Relaxed point defects in ScNb2Os4Al (P4/mmm)

Each is one defect in a periodic cell, named by the atoms that it adds and removes. Nearby atoms may have rearranged, and its site needn't be the most stable one. Unless it was free, the lattice is the bulk crystal's, which may come from another functional.

One Sc vacancy (Al8Nb16Os32Sc7), relaxed in r2SCAN:
63
Lattice="0 8.8861 -6.2757 8.8861 0 -6.2757 0 -8.8861 -6.2757" pbc="T T T"
Os 8.874 -2.209 -17.24
Os 6.658 0 -17.194
Os 8.874 2.208 -17.24
Os 8.878 -2.218 -14.159
Os 8.878 2.217 -14.159
Os 6.651 0 -14.15
Sc 8.872 -4.448 -12.559
Nb 2.187 -2.185 -12.551
Nb 6.658 -2.235 -12.557
Nb 2.187 2.185 -12.551
Nb 6.658 2.235 -12.557
Sc 8.872 4.448 -12.559
Sc 4.436 0 -12.538
Sc 8.874 0 -12.535
Os 4.44 -6.676 -10.959
Os 6.663 -4.486 -10.978
Os 2.212 -4.433 -10.966
Os 4.428 -2.225 -10.964
Os 2.197 0 -10.968
Os 6.656 0 -10.951
Os 4.428 2.225 -10.964
Os 2.212 4.432 -10.966
Os 6.663 4.486 -10.978
Os 4.44 6.676 -10.959
Os 8.874 -2.224 -10.944
Os 8.874 2.223 -10.944
Al 6.646 -6.66 -9.41
Nb 8.878 -4.452 -9.426
Nb 4.437 -4.45 -9.423
Al 2.226 -2.215 -9.41
Al 6.65 -2.215 -9.409
Nb 0 0 -9.445
Al 2.226 2.215 -9.41
Al 6.65 2.215 -9.409
Nb 4.437 4.45 -9.423
Nb 8.878 4.451 -9.426
Al 6.646 6.66 -9.41
Nb 4.562 0 -9.349
Nb 8.756 0 -9.276
Os 4.426 -6.667 -7.867
Os 2.21 -4.445 -7.876
Os 6.664 -4.436 -7.88
Os 4.44 -2.215 -7.876
Os 2.218 0 -7.88
Os 4.44 2.215 -7.876
Os 2.21 4.445 -7.876
Os 6.664 4.435 -7.88
Os 4.426 6.666 -7.867
Sc 4.445 -4.423 -6.283
Nb 2.211 -2.212 -6.27
Nb 6.729 -2.077 -6.349
Sc 4.479 0 -6.295
Os 8.756 0 -6.339
Nb 6.729 2.077 -6.349
Nb 2.211 2.212 -6.27
Sc 4.445 4.422 -6.283
Os 2.179 0 -4.645
Al 2.217 -2.224 -3.152
Al 2.217 2.224 -3.152
Nb 4.418 0 -3.138
Os 0.024 -2.235 -1.6
Os 2.19 0 -1.592
Os 0.024 2.234 -1.6

One Nb vacancy (Al8Nb15Os32Sc8, net moment 1.3 μB), relaxed in r2SCAN:
63
Lattice="0 8.8861 -6.2757 8.8861 0 -6.2757 0 -8.8861 -6.2757" pbc="T T T"
Os 6.669 0.005 -17.237
Al 6.668 -2.222 -15.689
Os 6.655 0.012 -14.15
Os 8.885 -2.219 -14.148
Os 8.877 2.226 -14.144
Sc 4.447 -4.436 -12.554
Nb 2.222 -2.202 -12.555
Nb 6.669 -2.232 -12.553
Sc 4.429 0.021 -12.556
Sc 8.875 0.003 -12.556
Sc 8.882 4.45 -12.554
Nb 6.66 6.654 -12.553
Nb 6.681 -6.643 -12.546
Nb 6.649 2.243 -12.546
Os 4.441 -6.665 -10.963
Os 2.222 -4.442 -10.963
Os 0.009 -2.207 -10.96
Os 4.434 -2.207 -10.96
Os 8.883 -2.233 -10.964
Os 6.661 0.005 -10.961
Os 2.222 0.076 -10.979
Os 0.018 2.23 -10.952
Os 4.425 2.23 -10.952
Os 4.446 6.653 -10.964
Os 6.653 -4.439 -10.948
Os 2.222 4.399 -10.936
Os 6.676 4.447 -10.948
Al 6.655 -6.654 -9.414
Al 2.222 -6.605 -9.372
Nb 0.073 -4.438 -9.39
Nb 4.37 -4.438 -9.39
Nb 8.879 -4.442 -9.427
Al 2.222 -2.285 -9.358
Al 6.661 -2.222 -9.414
Nb -0.001 0.011 -9.423
Nb 4.444 0.011 -9.423
Al 2.222 2.225 -9.385
Al 6.674 2.232 -9.414
Nb 4.451 4.445 -9.427
Os 0.048 -6.672 -7.86
Os 4.395 -6.672 -7.86
Os 6.641 -4.446 -7.865
Os 4.444 -2.219 -7.872
Os 2.222 0.004 -7.878
Os 6.674 0.012 -7.875
Os 4.452 2.226 -7.868
Os 6.688 4.44 -7.865
Os 2.222 4.451 -7.861
Os 4.443 6.668 -7.875
Sc 0.014 -8.865 -6.28
Os 2.222 -6.649 -6.334
Sc 0.144 -4.476 -6.334
Sc 4.299 -4.476 -6.334
Nb 2.222 -2.238 -6.308
Sc 4.454 0.003 -6.28
Nb 2.222 2.216 -6.285
Os 2.222 -0.019 -4.7
Os 0.002 2.221 -4.687
Al 2.222 -2.233 -3.149
Nb 0.004 -0.001 -3.148
Nb 4.439 -0.001 -3.148
Os 0 -2.218 -1.6
Os 2.222 -0.007 -1.613

One Os vacancy (Al8Nb16Os31Sc8), relaxed in r2SCAN:
63
Lattice="0 8.8861 -6.2757 8.8861 0 -6.2757 0 -8.8861 -6.2757" pbc="T T T"
Os 6.661 -0.001 -17.231
Al 6.671 -2.218 -15.69
Nb 4.437 -0.001 -15.683
Os 6.66 0.005 -14.148
Nb 6.678 -2.222 -12.556
Nb 6.678 6.666 -12.556
Nb 6.696 -6.665 -12.509
Sc 4.445 -4.439 -12.55
Sc 4.441 -0.004 -12.55
Nb 2.19 2.222 -12.509
Nb 6.655 2.222 -12.548
Os 2.22 -4.442 -10.956
Os 6.661 -4.442 -10.955
Os 0 -2.211 -10.963
Os 4.443 -2.222 -10.957
Os 2.225 -0.001 -10.955
Os 6.666 -0.001 -10.956
Os 2.225 4.444 -10.955
Os 6.666 4.444 -10.956
Os 4.443 6.665 -10.957
Os 4.436 -6.665 -10.947
Os 4.45 2.222 -10.947
Al 6.71 -6.665 -9.457
Nb 0 0.085 -9.451
Al 2.176 2.222 -9.457
Nb 0 4.358 -9.451
Nb 0 -4.435 -9.408
Nb 4.437 -4.442 -9.407
Al 2.215 -2.218 -9.414
Al 6.671 -2.225 -9.414
Nb 4.449 -0.001 -9.407
Al 6.668 2.222 -9.411
Nb 4.449 4.444 -9.407
Os 4.421 -6.665 -7.858
Os 2.214 -4.438 -7.868
Os 6.66 -4.448 -7.872
Os 0 -2.201 -7.886
Os 4.443 -2.222 -7.869
Os 2.226 0.005 -7.872
Os 6.672 -0.005 -7.868
Os 0 2.222 -7.869
Os 4.465 2.222 -7.858
Os 2.226 4.438 -7.872
Os 6.672 4.448 -7.868
Os 4.443 6.665 -7.869
Sc 4.441 -4.439 -6.274
Nb 2.208 -2.222 -6.281
Sc 0 0 -6.28
Sc 4.445 -0.004 -6.274
Nb 2.232 2.222 -6.272
Sc 0 4.443 -6.28
Nb 2.208 6.666 -6.281
Sc 0 -8.806 -6.231
Sc 0 -4.523 -6.231
Os 0 -2.232 -4.687
Os 2.22 -0.001 -4.68
Os 0 2.222 -4.69
Al 2.215 -2.225 -3.139
Nb 0 -0.008 -3.132
Al 2.218 2.222 -3.135
Os 0 -2.242 -1.611
Os 2.214 -0.005 -1.593
Os 0 2.222 -1.607

One Al vacancy (Al7Nb16Os32Sc8), relaxed in r2SCAN:
63
Lattice="0 8.8861 -6.2757 8.8861 0 -6.2757 0 -8.8861 -6.2757" pbc="T T T"
Os 6.663 0.004 -17.232
Nb 8.884 -4.437 -15.688
Al 6.669 -2.212 -15.696
Os 6.664 0.008 -14.155
Os 8.882 2.222 -14.114
Nb 6.672 -2.222 -12.557
Sc 4.435 -0.001 -12.559
Sc 8.878 -0.005 -12.563
Nb 6.65 2.222 -12.556
Sc 8.878 4.448 -12.563
Nb 6.723 -6.665 -12.484
Nb 2.178 2.222 -12.44
Os 4.428 -6.665 -10.961
Os 2.217 -4.448 -10.963
Os 6.663 -4.447 -10.956
Os 0 -2.21 -10.961
Os 4.433 -2.225 -10.965
Os 2.245 -0.052 -10.954
Os 6.658 0.002 -10.958
Os 4.454 2.222 -10.957
Os 8.874 2.222 -10.968
Os 6.658 4.441 -10.958
Os 2.245 4.495 -10.954
Os 4.433 6.669 -10.965
Os 2.059 2.222 -9.565
Nb 0.026 0.114 -9.46
Nb 0.026 4.329 -9.46
Al 2.208 -6.665 -9.401
Al 6.679 -6.665 -9.444
Nb 4.434 -4.443 -9.411
Al 2.21 -2.239 -9.415
Al 6.669 -2.232 -9.42
Nb 4.45 -0.01 -9.415
Nb 8.884 -0.006 -9.413
Al 6.665 2.222 -9.403
Nb 4.45 4.453 -9.415
Os 4.415 -6.665 -7.859
Os 6.664 -4.451 -7.88
Os 2.213 -4.445 -7.867
Os 0 -2.199 -7.892
Os 4.437 -2.218 -7.875
Os 2.221 -0.001 -7.881
Os 6.662 0.004 -7.871
Os 4.406 2.222 -7.9
Os 8.881 2.222 -7.877
Os 2.221 4.445 -7.881
Os 6.662 4.439 -7.871
Os 4.437 6.661 -7.875
Sc 4.435 -4.442 -6.283
Nb 2.206 -2.216 -6.29
Nb 6.672 -2.222 -6.281
Sc 4.446 0.008 -6.282
Nb 2.216 2.222 -6.275
Sc 4.446 4.435 -6.282
Nb 2.206 6.659 -6.29
Sc 0.006 -8.823 -6.239
Sc 0.006 -4.506 -6.239
Os 0 -2.233 -4.685
Os 2.217 0.005 -4.687
Al 2.21 -2.204 -3.139
Nb 4.434 0 -3.136
Os 0 -2.244 -1.616
Os 2.213 0.002 -1.591
